Relaxed crystal structures

Mn5FeSi2 (P-4m2), relaxed in r2SCAN:
{"group": "P-4m2", "cell": {"a": 4.019, "c": 5.635}, "sites": [["Fe", "1a", 0, 0, 0], ["Mn", "1b", 0.5, 0.5, 0], ["Mn", "1c", 0.5, 0.5, 0.5], ["Mn", "1d", 0, 0, 0.5], ["Mn", "2g", 0, 0.5, 0.7547], ["Si", "2g", 0, 0.5, 0.2369]]}

Mn9Fe4Si3 (P-43m), relaxed in r2SCAN:
{"group": "P-43m", "cell": {"a": 5.737}, "sites": [["Fe", "4e", 0.7466, 0.7466, 0.7466], ["Mn", "4e", 0.248, 0.248, 0.248], ["Mn", "1a", 0, 0, 0], ["Mn", "1b", 0.5, 0.5, 0.5], ["Mn", "3d", 0.5, 0, 0], ["Si", "3c", 0, 0.5, 0.5]]}

Mn3FeSi6 (P2), relaxed in r2SCAN:
{"group": "P2", "cell": {"a": 5.322, "b": 8.706, "c": 5.428, "beta": 90.42}, "sites": [["Mn", "1a", 0, 0, 0], ["Mn", "1a", 0, 0.496, 0], ["Mn", "1b", 0, 0.376, 0.5], ["Mn", "1b", 0, 0.8572, 0.5], ["Mn", "1c", 0.5, 0.1144, 0], ["Mn", "1c", 0.5, 0.6191, 0], ["Fe", "1d", 0.5, 0.2374, 0.5], ["Fe", "1d", 0.5, 0.7631, 0.5], ["Si", "2e", 0.17, 0.7417, 0.1779], ["Si", "2e", 0.1706, 0.2384, 0.8182], ["Si", "2e", 0.2005, 0.6007, 0.6358], ["Si", "2e", 0.2823, 0.0342, 0.3651], ["Si", "2e", 0.3392, 0.8859, 0.8171], ["Si", "2e", 0.3428, 0.3742, 0.1912]]}

Mn2FeSi (F-43m), relaxed in PBE:
{"group": "F-43m", "cell": {"a": 5.586}, "sites": [["Fe", "4d", 0.75, 0.75, 0.75], ["Mn", "4c", 0.25, 0.25, 0.25], ["Mn", "4b", 0.5, 0.5, 0.5], ["Si", "4a", 0, 0, 0]]}
